Relaxed crystal structures

TiCoNi2Sb4 (P4/mmm), relaxed in r2SCAN+rVV10:
{"group": "P4/mmm", "cell": {"a": 3.118, "c": 17.191}, "sites": [["Ti", "1a", 0, 0, 0], ["Co", "1d", 0.5, 0.5, 0.5], ["Ni", "2h", 0.5, 0.5, 0.0736], ["Sb", "2g", 0, 0, 0.1694], ["Sb", "2g", 0, 0, 0.4038]]}

TiCoNi2Sb4 (P-3m1), relaxed in r2SCAN+rVV10:
{"group": "P-3m1", "cell": {"a": 3.861, "c": 11.071}, "sites": [["Ti", "1a", 0, 0, 0], ["Co", "1b", 0, 0, 0.5], ["Ni", "2c", 0, 0, 0.2665], ["Sb", "2d", "1/3", "2/3", 0.1516], ["Sb", "2d", "2/3", "1/3", 0.3865]]}

TiCoNi2Sb4 (P2/m), relaxed in r2SCAN+rVV10:
{"group": "P2/m", "cell": {"a": 7.073, "b": 3.935, "c": 5.23, "beta": 90.46}, "sites": [["Ti", "1a", 0, 0, 0], ["Co", "1c", 0, 0, 0.5], ["Ni", "1e", 0.5, 0.5, 0], ["Ni", "1h", 0.5, 0.5, 0.5], ["Sb", "2m", 0.3424, 0, 0.2515], ["Sb", "2n", 0.8193, 0.5, 0.2791]]}

TiCoNi2Sb4 (P3m1), relaxed in r2SCAN+rVV10:
{"group": "P3m1", "cell": {"a": 4.058, "c": 10.522}, "sites": [["Sb", "1a", 0, 0, 0], ["Co", "1b", "1/3", "2/3", 0.08], ["Ti", "1c", "2/3", "1/3", 0.1616], ["Sb", "1b", "1/3", "2/3", 0.3217], ["Ni", "1c", "2/3", "1/3", 0.4174], ["Sb", "1a", 0, 0, 0.5533], ["Ni", "1c", "2/3", "1/3", 0.6626], ["Sb", "1b", "1/3", "2/3", 0.7758]]}

TiCoNi2Sb4 (P3m1), relaxed in r2SCAN+rVV10:
{"group": "P3m1", "cell": {"a": 4.035, "c": 104.442}, "sites": [["Sb", "1a", 0, 0, 0], ["Co", "1b", "1/3", "2/3", 0.0088], ["Ti", "1c", "2/3", "1/3", 0.0167], ["Sb", "1b", "1/3", "2/3", 0.033], ["Co", "1c", "2/3", "1/3", 0.0417], ["Ti", "1a", 0, 0, 0.0496], ["Sb", "1c", "2/3", "1/3", 0.0659], ["Co", "1a", 0, 0, 0.0745], ["Ti", "1b", "1/3", "2/3", 0.0825], ["Sb", "1a", 0, 0, 0.0988], ["Co", "1b", "1/3", "2/3", 0.1074], ["Ti", "1c", "2/3", "1/3", 0.1154], ["Sb", "1b", "1/3", "2/3", 0.1317], ["Co", "1c", "2/3", "1/3", 0.1403], ["Ti", "1a", 0, 0, 0.1483], ["Sb", "1c", "2/3", "1/3", 0.1646], ["Co", "1a", 0, 0, 0.1732], ["Ti", "1b", "1/3", "2/3", 0.1812], ["Sb", "1a", 0, 0, 0.1975], ["Co", "1b", "1/3", "2/3", 0.2061], ["Ti", "1c", "2/3", "1/3", 0.2141], ["Sb", "1b", "1/3", "2/3", 0.2304], ["Co", "1c", "2/3", "1/3", 0.239], ["Ti", "1a", 0, 0, 0.247], ["Sb", "1c", "2/3", "1/3", 0.2633], ["Co", "1a", 0, 0, 0.2719], ["Ti", "1b", "1/3", "2/3", 0.2799], ["Sb", "1a", 0, 0, 0.2962], ["Co", "1b", "1/3", "2/3", 0.3047], ["Ti", "1c", "2/3", "1/3", 0.3128], ["Sb", "1b", "1/3", "2/3", 0.3289], ["Ni", "1c", "2/3", "1/3", 0.3387], ["Sb", "1a", 0, 0, 0.352], ["Ni", "1c", "2/3", "1/3", 0.3632], ["Sb", "1b", "1/3", "2/3", 0.3754], ["Ni", "1c", "2/3", "1/3", 0.3872], ["Sb", "1a", 0, 0, 0.3991], ["Ni", "1c", "2/3", "1/3", 0.411], ["Sb", "1b", "1/3", "2/3", 0.4229], ["Ni", "1c", "2/3", "1/3", 0.4348], ["Sb", "1a", 0, 0, 0.4468], ["Ni", "1c", "2/3", "1/3", 0.4587], ["Sb", "1b", "1/3", "2/3", 0.4705], ["Ni", "1c", "2/3", "1/3", 0.4825], ["Sb", "1a", 0, 0, 0.4944], ["Ni", "1c", "2/3", "1/3", 0.5063], ["Sb", "1b", "1/3", "2/3", 0.5182], ["Ni", "1c", "2/3", "1/3", 0.5301], ["Sb", "1a", 0, 0, 0.542], ["Ni", "1c", "2/3", "1/3", 0.5539], ["Sb", "1b", "1/3", "2/3", 0.5658], ["Ni", "1c", "2/3", "1/3", 0.5777], ["Sb", "1a", 0, 0, 0.5896], ["Ni", "1c", "2/3", "1/3", 0.6015], ["Sb", "1b", "1/3", "2/3", 0.6135], ["Ni", "1c", "2/3", "1/3", 0.6253], ["Sb", "1a", 0, 0, 0.6372], ["Ni", "1c", "2/3", "1/3", 0.6492], ["Sb", "1b", "1/3", "2/3", 0.6611], ["Ni", "1c", "2/3", "1/3", 0.673], ["Sb", "1a", 0, 0, 0.6849], ["Ni", "1c", "2/3", "1/3", 0.6968], ["Sb", "1b", "1/3", "2/3", 0.7087], ["Ni", "1c", "2/3", "1/3", 0.7206], ["Sb", "1a", 0, 0, 0.7326], ["Ni", "1c", "2/3", "1/3", 0.7444], ["Sb", "1b", "1/3", "2/3", 0.7564], ["Ni", "1c", "2/3", "1/3", 0.768], ["Sb", "1a", 0, 0, 0.7807], ["Ni", "1c", "2/3", "1/3", 0.792], ["Sb", "1b", "1/3", "2/3", 0.8034], ["Sb", "1a", 0, 0, 0.8265], ["Sb", "1c", "2/3", "1/3", 0.8425], ["Sb", "1b", "1/3", "2/3", 0.8667], ["Sb", "1a", 0, 0, 0.8828], ["Sb", "1c", "2/3", "1/3", 0.905], ["Sb", "1b", "1/3", "2/3", 0.9221], ["Sb", "1a", 0, 0, 0.9418], ["Sb", "1c", "2/3", "1/3", 0.9605], ["Sb", "1b", "1/3", "2/3", 0.9787]]}

TiCoNi2Sb4 (P3m1), relaxed in r2SCAN+rVV10:
{"group": "P3m1", "cell": {"a": 4.026, "c": 105.907}, "sites": [["Sb", "1a", 0, 0, 0.0025], ["Ti", "1c", "2/3", "1/3", 0.0172], ["Sb", "1b", "1/3", "2/3", 0.0329], ["Co", "1c", "2/3", "1/3", 0.0418], ["Ti", "1a", 0, 0, 0.0496], ["Sb", "1c", "2/3", "1/3", 0.0656], ["Co", "1a", 0, 0, 0.0742], ["Ti", "1b", "1/3", "2/3", 0.0821], ["Sb", "1a", 0, 0, 0.0981], ["Co", "1b", "1/3", "2/3", 0.1067], ["Ti", "1c", "2/3", "1/3", 0.1146], ["Sb", "1b", "1/3", "2/3", 0.1306], ["Co", "1c", "2/3", "1/3", 0.1391], ["Ti", "1a", 0, 0, 0.1471], ["Sb", "1c", "2/3", "1/3", 0.1631], ["Co", "1a", 0, 0, 0.1716], ["Ti", "1b", "1/3", "2/3", 0.1795], ["Sb", "1a", 0, 0, 0.1956], ["Co", "1b", "1/3", "2/3", 0.2041], ["Ti", "1c", "2/3", "1/3", 0.212], ["Sb", "1b", "1/3", "2/3", 0.2281], ["Co", "1c", "2/3", "1/3", 0.2366], ["Ti", "1a", 0, 0, 0.2445], ["Sb", "1c", "2/3", "1/3", 0.2606], ["Co", "1a", 0, 0, 0.2691], ["Ti", "1b", "1/3", "2/3", 0.277], ["Sb", "1a", 0, 0, 0.2931], ["Co", "1b", "1/3", "2/3", 0.3016], ["Ti", "1c", "2/3", "1/3", 0.3096], ["Sb", "1b", "1/3", "2/3", 0.3254], ["Co", "1c", "2/3", "1/3", 0.3346], ["Sb", "1a", 0, 0, 0.3468], ["Ni", "1c", "2/3", "1/3", 0.3587], ["Sb", "1b", "1/3", "2/3", 0.3706], ["Ni", "1c", "2/3", "1/3", 0.3822], ["Sb", "1a", 0, 0, 0.394], ["Ni", "1c", "2/3", "1/3", 0.4058], ["Sb", "1b", "1/3", "2/3", 0.4176], ["Ni", "1c", "2/3", "1/3", 0.4293], ["Sb", "1a", 0, 0, 0.4411], ["Ni", "1c", "2/3", "1/3", 0.4529], ["Sb", "1b", "1/3", "2/3", 0.4646], ["Ni", "1c", "2/3", "1/3", 0.4764], ["Sb", "1a", 0, 0, 0.4881], ["Ni", "1c", "2/3", "1/3", 0.4999], ["Sb", "1b", "1/3", "2/3", 0.5116], ["Ni", "1c", "2/3", "1/3", 0.5234], ["Sb", "1a", 0, 0, 0.5352], ["Ni", "1c", "2/3", "1/3", 0.5469], ["Sb", "1b", "1/3", "2/3", 0.5587], ["Ni", "1c", "2/3", "1/3", 0.5705], ["Sb", "1a", 0, 0, 0.5823], ["Ni", "1c", "2/3", "1/3", 0.594], ["Sb", "1b", "1/3", "2/3", 0.6058], ["Ni", "1c", "2/3", "1/3", 0.6175], ["Sb", "1a", 0, 0, 0.6293], ["Ni", "1c", "2/3", "1/3", 0.641], ["Sb", "1b", "1/3", "2/3", 0.6529], ["Ni", "1c", "2/3", "1/3", 0.6646], ["Sb", "1a", 0, 0, 0.6764], ["Ni", "1c", "2/3", "1/3", 0.6881], ["Sb", "1b", "1/3", "2/3", 0.6999], ["Ni", "1c", "2/3", "1/3", 0.7116], ["Sb", "1a", 0, 0, 0.7234], ["Ni", "1c", "2/3", "1/3", 0.735], ["Sb", "1b", "1/3", "2/3", 0.7475], ["Ni", "1c", "2/3", "1/3", 0.7587], ["Sb", "1a", 0, 0, 0.7699], ["Sb", "1b", "1/3", "2/3", 0.7927], ["Sb", "1c", "2/3", "1/3", 0.8084], ["Sb", "1a", 0, 0, 0.8337], ["Sb", "1b", "1/3", "2/3", 0.8492], ["Sb", "1c", "2/3", "1/3", 0.8755], ["Sb", "1a", 0, 0, 0.8909], ["Sb", "1b", "1/3", "2/3", 0.9155], ["Sb", "1c", "2/3", "1/3", 0.9313], ["Sb", "1a", 0, 0, 0.9563], ["Ni", "1c", "2/3", "1/3", 0.9677], ["Sb", "1b", "1/3", "2/3", 0.9781], ["Ni", "1c", "2/3", "1/3", 0.992]]}

TiNi3Sb4 (P-3m1), relaxed in r2SCAN+rVV10:
{"group": "P-3m1", "cell": {"a": 3.886, "c": 11.028}, "sites": [["Ti", "1a", 0, 0, 0], ["Ni", "1b", 0, 0, 0.5], ["Ni", "2c", 0, 0, 0.2648], ["Sb", "2d", "1/3", "2/3", 0.151], ["Sb", "2d", "2/3", "1/3", 0.3831]]}

TiNi3Sb4 (P3m1), relaxed in r2SCAN+rVV10:
{"group": "P3m1", "cell": {"a": 4.039, "c": 105.677}, "sites": [["Sb", "1a", 0, 0, 0], ["Ni", "1b", "1/3", "2/3", 0.0106], ["Ti", "1c", "2/3", "1/3", 0.0172], ["Sb", "1b", "1/3", "2/3", 0.034], ["Ni", "1c", "2/3", "1/3", 0.0426], ["Ti", "1a", 0, 0, 0.0511], ["Sb", "1c", "2/3", "1/3", 0.0672], ["Ni", "1a", 0, 0, 0.076], ["Ti", "1b", "1/3", "2/3", 0.0842], ["Sb", "1a", 0, 0, 0.1005], ["Ni", "1b", "1/3", "2/3", 0.1091], ["Ti", "1c", "2/3", "1/3", 0.1175], ["Sb", "1b", "1/3", "2/3", 0.1336], ["Ni", "1c", "2/3", "1/3", 0.1424], ["Ti", "1a", 0, 0, 0.1506], ["Sb", "1c", "2/3", "1/3", 0.1668], ["Ni", "1a", 0, 0, 0.1755], ["Ti", "1b", "1/3", "2/3", 0.1839], ["Sb", "1a", 0, 0, 0.2], ["Ni", "1b", "1/3", "2/3", 0.2088], ["Ti", "1c", "2/3", "1/3", 0.217], ["Sb", "1b", "1/3", "2/3", 0.2332], ["Ni", "1c", "2/3", "1/3", 0.2418], ["Ti", "1a", 0, 0, 0.2503], ["Sb", "1c", "2/3", "1/3", 0.2664], ["Ni", "1a", 0, 0, 0.2753], ["Ti", "1b", "1/3", "2/3", 0.2833], ["Sb", "1a", 0, 0, 0.2997], ["Ni", "1b", "1/3", "2/3", 0.3075], ["Ti", "1c", "2/3", "1/3", 0.317], ["Sb", "1b", "1/3", "2/3", 0.3322], ["Ni", "1c", "2/3", "1/3", 0.3425], ["Sb", "1a", 0, 0, 0.3557], ["Ni", "1c", "2/3", "1/3", 0.3668], ["Sb", "1b", "1/3", "2/3", 0.3787], ["Ni", "1c", "2/3", "1/3", 0.3905], ["Sb", "1a", 0, 0, 0.4022], ["Ni", "1c", "2/3", "1/3", 0.4141], ["Sb", "1b", "1/3", "2/3", 0.4258], ["Ni", "1c", "2/3", "1/3", 0.4376], ["Sb", "1a", 0, 0, 0.4493], ["Ni", "1c", "2/3", "1/3", 0.4611], ["Sb", "1b", "1/3", "2/3", 0.4728], ["Ni", "1c", "2/3", "1/3", 0.4846], ["Sb", "1a", 0, 0, 0.4963], ["Ni", "1c", "2/3", "1/3", 0.5081], ["Sb", "1b", "1/3", "2/3", 0.5199], ["Ni", "1c", "2/3", "1/3", 0.5316], ["Sb", "1a", 0, 0, 0.5434], ["Ni", "1c", "2/3", "1/3", 0.5551], ["Sb", "1b", "1/3", "2/3", 0.5669], ["Ni", "1c", "2/3", "1/3", 0.5787], ["Sb", "1a", 0, 0, 0.5904], ["Ni", "1c", "2/3", "1/3", 0.6022], ["Sb", "1b", "1/3", "2/3", 0.6139], ["Ni", "1c", "2/3", "1/3", 0.6257], ["Sb", "1a", 0, 0, 0.6375], ["Ni", "1c", "2/3", "1/3", 0.6492], ["Sb", "1b", "1/3", "2/3", 0.661], ["Ni", "1c", "2/3", "1/3", 0.6727], ["Sb", "1a", 0, 0, 0.6845], ["Ni", "1c", "2/3", "1/3", 0.6963], ["Sb", "1b", "1/3", "2/3", 0.708], ["Ni", "1c", "2/3", "1/3", 0.7198], ["Sb", "1a", 0, 0, 0.7316], ["Ni", "1c", "2/3", "1/3", 0.7433], ["Sb", "1b", "1/3", "2/3", 0.7551], ["Ni", "1c", "2/3", "1/3", 0.7667], ["Sb", "1a", 0, 0, 0.7789], ["Ni", "1c", "2/3", "1/3", 0.7902], ["Sb", "1b", "1/3", "2/3", 0.802], ["Sb", "1a", 0, 0, 0.8224], ["Sb", "1c", "2/3", "1/3", 0.8402], ["Sb", "1b", "1/3", "2/3", 0.8585], ["Sb", "1a", 0, 0, 0.8784], ["Sb", "1c", "2/3", "1/3", 0.895], ["Sb", "1b", "1/3", "2/3", 0.9182], ["Sb", "1a", 0, 0, 0.9339], ["Sb", "1c", "2/3", "1/3", 0.9585], ["Sb", "1b", "1/3", "2/3", 0.9741]]}

TiCoNi2Sb4 (R-3m), relaxed in r2SCAN+rVV10:
{"group": "R-3m", "cell": {"a": 4.014, "c": 131.216}, "sites": [["Ti", "6c", 0, 0, 0.0587], ["Ti", "6c", 0, 0, 0.2481], ["Co", "6c", 0, 0, 0.0387], ["Co", "6c", 0, 0, 0.268], ["Ni", "3a", 0, 0, 0], ["Ni", "3b", 0, 0, 0.5], ["Ni", "6c", 0, 0, 0.0191], ["Ni", "6c", 0, 0, 0.4245], ["Ni", "6c", 0, 0, 0.4622], ["Sb", "6c", 0, 0, 0.0989], ["Sb", "6c", 0, 0, 0.1211], ["Sb", "6c", 0, 0, 0.1582], ["Sb", "6c", 0, 0, 0.195], ["Sb", "6c", 0, 0, 0.2873], ["Sb", "6c", 0, 0, 0.3239], ["Sb", "6c", 0, 0, 0.3619], ["Sb", "6c", 0, 0, 0.4053]]}
